Relaxed structures: Fm-3m Mg2Si(111) on I4/mmm BaO2(001)

5 cells of Mg2Si(111) on 6 of BaO2(001), with [1-21] along [100]; the film is strained by +1.8% and −2.1% in the plane and +0.3% along its normal. The learned potential PET-MAD placed the film on the substrate, for up to three pairs of terminations. DFT then relaxed up to 6 Å on each side of the interface, with the rest of the substrate held and the rest of the film rigid, and the same atoms of each slab alone.

The interface (36 Ba, 70 Mg, 72 O and 35 Si atoms), relaxed in r2SCAN+rVV10:
213
Lattice="-7.5807 0 0 -3.7904 -11.3711 0 0 0 57.6" pbc="T T F"
O -7.585 -7.59 6.784
O -3.794 -7.59 6.784
O -7.585 -3.799 6.784
O -3.794 -3.799 6.784
O -3.794 -0.009 6.784
O -0.004 -0.009 6.784
Ba -9.481 -9.49 7.542
Ba -5.691 -9.49 7.542
Ba -5.691 -5.699 7.542
Ba -1.901 -5.699 7.542
Ba -5.691 -1.909 7.542
Ba -1.901 -1.909 7.542
O -7.587 -7.588 8.277
O -3.797 -7.588 8.277
O -7.587 -3.798 8.277
O -3.797 -3.798 8.277
O -3.797 -0.007 8.277
O -0.006 -0.007 8.277
O -9.479 -9.475 10.181
O -5.688 -9.475 10.181
O -5.688 -5.684 10.181
O -1.898 -5.684 10.181
O -5.688 -1.894 10.181
O -1.898 -1.894 10.181
Ba -7.584 -7.587 10.922
Ba -3.794 -7.587 10.922
Ba -7.584 -3.797 10.922
Ba -3.794 -3.797 10.922
Ba -3.794 -0.006 10.922
Ba -0.003 -0.006 10.922
O -9.476 -9.476 11.659
O -5.686 -9.476 11.659
O -5.686 -5.686 11.659
O -1.895 -5.686 11.659
O -5.685 -1.895 11.659
O -1.895 -1.895 11.659
O -7.581 -7.581 13.576
O -3.79 -7.581 13.576
O -7.581 -3.79 13.576
O -3.79 -3.79 13.576
O -3.79 0 13.576
O 0 0 13.576
Ba -9.476 -9.476 14.321
Ba -5.686 -9.476 14.321
Ba -5.686 -5.686 14.321
Ba -1.895 -5.686 14.321
Ba -5.685 -1.895 14.321
Ba -1.895 -1.895 14.321
O -7.581 -7.581 15.066
O -3.79 -7.581 15.066
O -7.581 -3.79 15.066
O -3.79 -3.79 15.066
O -3.79 0 15.066
O 0 0 15.066
O -9.476 -9.476 16.982
O -5.686 -9.476 16.982
O -5.686 -5.686 16.982
O -1.895 -5.686 16.982
O -5.685 -1.895 16.982
O -1.895 -1.895 16.982
Ba -7.581 -7.581 17.727
Ba -3.79 -7.581 17.727
Ba -7.581 -3.79 17.727
Ba -3.79 -3.79 17.727
Ba -3.79 0 17.727
Ba 0 0 17.727
O -9.476 -9.476 18.472
O -5.686 -9.476 18.472
O -5.686 -5.686 18.472
O -1.895 -5.686 18.472
O -5.685 -1.895 18.472
O -1.895 -1.895 18.472
O -7.581 -7.581 20.389
O -3.79 -7.581 20.389
O -7.581 -3.79 20.389
O -3.79 -3.79 20.389
O -3.79 0 20.389
O 0 0 20.389
Ba -5.683 -9.476 21.073
Ba -9.474 -5.695 21.12
Ba -5.677 -5.673 21.116
Ba -5.681 -1.885 21.124
Ba -1.891 -1.907 21.119
Ba -9.473 -9.48 21.277
O -7.539 -7.561 21.866
O -3.821 -7.568 21.866
O -7.575 -3.797 21.872
O -3.785 -3.786 21.872
O -3.744 -0.016 21.868
O -0.036 -0.013 21.866
O -5.658 -9.463 23.799
O -9.505 -5.783 23.816
O -5.662 -5.551 23.831
O -1.88 -2.029 23.837
O -5.715 -1.779 23.81
O -9.461 -9.481 23.988
Ba -7.572 -11.304 24.5
Ba -3.793 -11.336 24.46
Ba -7.58 -7.63 24.452
Ba -3.773 -7.604 24.468
Ba -7.568 -3.831 24.537
Ba -3.773 -3.759 24.552
O -5.673 -9.452 25.282
O -9.414 -5.746 25.324
O -5.625 -5.693 25.318
O -5.643 -1.862 25.31
O -1.82 -1.903 25.325
O -7.999 -10.872 27.23
Mg -9.42 -6.869 27.235
Mg -5.641 -0.859 27.169
Mg -5.532 -9.348 27.31
Mg -5.568 -5.051 27.314
Mg -1.765 -2.524 27.323
Si -8.196 -9.258 27.914
Si -0.475 -0.282 28.092
Si -4.259 -7.169 28.158
Si -8.071 -4.828 28.163
Si -4.281 -2.823 28.163
Mg -3.154 -0.35 28.835
Mg -6.773 -7.154 29.047
Mg -10.621 -9.391 29.063
Mg -3.038 -4.928 29.143
Mg -6.827 -2.673 29.152
Mg -8.087 -9.43 30.801
Mg -0.512 -0.321 30.831
Mg -4.277 -7.182 30.901
Mg -8.075 -4.892 30.906
Mg -4.27 -2.633 30.877
Si -3.054 -0.33 31.7
Si -10.61 -9.444 31.81
Si -6.832 -7.174 31.773
Si -3.029 -4.901 31.837
Si -6.823 -2.607 31.823
Mg -5.573 -9.44 32.708
Mg -9.364 -7.166 32.708
Mg -5.573 -4.891 32.708
Mg -1.783 -2.617 32.708
Mg -5.573 -0.343 32.708
Mg -10.608 -9.439 34.533
Mg -6.817 -7.165 34.533
Mg -3.027 -4.89 34.533
Mg -6.817 -2.616 34.533
Mg -3.027 -0.342 34.533
Si -5.563 -9.439 35.451
Si -9.353 -7.165 35.451
Si -5.563 -4.891 35.451
Si -1.772 -2.617 35.451
Si -5.563 -0.343 35.451
Mg -8.1 -9.44 36.368
Mg -4.31 -7.166 36.368
Mg -8.1 -4.891 36.368
Mg -4.31 -2.617 36.368
Mg -0.519 -0.343 36.368
Mg -5.554 -9.439 38.192
Mg -9.344 -7.165 38.192
Mg -5.554 -4.89 38.192
Mg -1.764 -2.616 38.192
Mg -5.554 -0.342 38.192
Si -8.09 -9.439 39.111
Si -4.299 -7.165 39.111
Si -8.09 -4.891 39.111
Si -4.299 -2.617 39.111
Si -0.509 -0.343 39.111
Mg -10.627 -9.44 40.027
Mg -6.837 -7.166 40.027
Mg -3.046 -4.891 40.027
Mg -6.837 -2.617 40.027
Mg -3.046 -0.343 40.027
Mg -8.081 -9.439 41.851
Mg -4.29 -7.165 41.851
Mg -8.081 -4.89 41.851
Mg -4.29 -2.616 41.851
Mg -0.5 -0.342 41.851
Si -10.617 -9.439 42.77
Si -6.826 -7.165 42.77
Si -3.036 -4.891 42.77
Si -6.826 -2.617 42.77
Si -3.036 -0.343 42.77
Mg -5.573 -9.44 43.687
Mg -9.364 -7.166 43.687
Mg -5.573 -4.891 43.687
Mg -1.783 -2.617 43.687
Mg -5.573 -0.343 43.687
Mg -10.608 -9.439 45.511
Mg -6.817 -7.165 45.511
Mg -3.027 -4.89 45.511
Mg -6.817 -2.616 45.511
Mg -3.027 -0.342 45.511
Si -5.563 -9.439 46.404
Si -9.354 -7.165 46.404
Si -5.563 -4.891 46.404
Si -1.773 -2.616 46.404
Si -5.563 -0.342 46.404
Mg -8.099 -9.44 47.345
Mg -4.309 -7.166 47.345
Mg -8.099 -4.891 47.345
Mg -4.309 -2.617 47.345
Mg -0.518 -0.343 47.345
Mg -5.551 -9.439 49.121
Mg -9.341 -7.165 49.121
Mg -5.551 -4.891 49.121
Mg -1.76 -2.617 49.121
Mg -5.551 -0.342 49.121
Si -8.076 -9.44 50.119
Si -4.286 -7.165 50.119
Si -8.076 -4.891 50.119
Si -4.286 -2.617 50.119
Si -0.496 -0.343 50.119
Mg -10.609 -9.438 50.818
Mg -6.819 -7.164 50.818
Mg -3.029 -4.89 50.818
Mg -6.819 -2.616 50.818
Mg -3.029 -0.342 50.818

The strained slab of Fm-3m Mg2Si(111) alone (70 Mg and 35 Si atoms), relaxed in r2SCAN+rVV10:
105
Lattice="-7.5807 0 0 -3.7904 -11.3711 0 0 0 38.4" pbc="T T F"
Mg -5.547 -9.444 7.496
Mg -9.338 -7.169 7.495
Mg -5.548 -4.895 7.495
Mg -1.757 -2.621 7.495
Mg -5.547 -0.347 7.495
Si -8.08 -9.445 8.19
Si -4.291 -7.17 8.191
Si -8.081 -4.896 8.191
Si -4.29 -2.623 8.191
Si -0.499 -0.348 8.191
Mg -10.604 -9.443 9.185
Mg -6.814 -7.169 9.186
Mg -3.024 -4.895 9.186
Mg -6.814 -2.621 9.187
Mg -3.023 -0.347 9.186
Mg -8.052 -9.443 10.961
Mg -4.262 -7.168 10.962
Mg -8.053 -4.894 10.962
Mg -4.262 -2.62 10.962
Mg -0.472 -0.346 10.962
Si -10.587 -9.442 11.901
Si -6.798 -7.168 11.901
Si -3.007 -4.893 11.902
Si -6.797 -2.619 11.902
Si -3.007 -0.344 11.901
Mg -5.545 -9.442 12.796
Mg -9.335 -7.168 12.796
Mg -5.545 -4.894 12.796
Mg -1.754 -2.619 12.796
Mg -5.545 -0.345 12.796
Mg -10.579 -9.441 14.62
Mg -6.789 -7.167 14.62
Mg -2.998 -4.893 14.62
Mg -6.789 -2.618 14.62
Mg -2.998 -0.344 14.62
Si -5.534 -9.442 15.539
Si -9.324 -7.167 15.539
Si -5.534 -4.893 15.539
Si -1.744 -2.619 15.539
Si -5.534 -0.345 15.539
Mg -8.072 -9.442 16.455
Mg -4.281 -7.168 16.455
Mg -8.072 -4.894 16.455
Mg -4.281 -2.619 16.455
Mg -0.491 -0.345 16.455
Mg -5.525 -9.441 18.279
Mg -9.316 -7.167 18.279
Mg -5.525 -4.893 18.279
Mg -1.735 -2.618 18.279
Mg -5.525 -0.344 18.279
Si -8.061 -9.442 19.198
Si -4.271 -7.167 19.198
Si -8.061 -4.893 19.198
Si -4.271 -2.619 19.198
Si -0.48 -0.345 19.198
Mg -10.599 -9.442 20.114
Mg -6.808 -7.168 20.114
Mg -3.018 -4.894 20.114
Mg -6.808 -2.619 20.114
Mg -3.018 -0.345 20.114
Mg -8.052 -9.441 21.939
Mg -4.262 -7.167 21.939
Mg -8.052 -4.893 21.939
Mg -4.262 -2.618 21.939
Mg -0.471 -0.344 21.939
Si -10.588 -9.442 22.858
Si -6.798 -7.167 22.858
Si -3.007 -4.893 22.858
Si -6.798 -2.619 22.858
Si -3.007 -0.345 22.858
Mg -5.545 -9.442 23.774
Mg -9.335 -7.168 23.774
Mg -5.545 -4.894 23.774
Mg -1.754 -2.619 23.774
Mg -5.545 -0.345 23.774
Mg -10.579 -9.441 25.598
Mg -6.789 -7.167 25.598
Mg -2.998 -4.893 25.598
Mg -6.789 -2.618 25.598
Mg -2.998 -0.344 25.598
Si -5.535 -9.441 26.491
Si -9.325 -7.167 26.491
Si -5.535 -4.893 26.491
Si -1.744 -2.619 26.491
Si -5.535 -0.344 26.491
Mg -8.07 -9.442 27.433
Mg -4.28 -7.168 27.433
Mg -8.07 -4.894 27.433
Mg -4.28 -2.619 27.433
Mg -0.489 -0.345 27.433
Mg -5.522 -9.441 29.209
Mg -9.312 -7.167 29.209
Mg -5.522 -4.893 29.209
Mg -1.732 -2.619 29.209
Mg -5.522 -0.345 29.209
Si -8.048 -9.442 30.207
Si -4.257 -7.168 30.207
Si -8.048 -4.893 30.207
Si -4.257 -2.619 30.207
Si -0.467 -0.345 30.207
Mg -10.581 -9.441 30.905
Mg -6.79 -7.166 30.905
Mg -3 -4.892 30.905
Mg -6.79 -2.618 30.905
Mg -3 -0.344 30.905
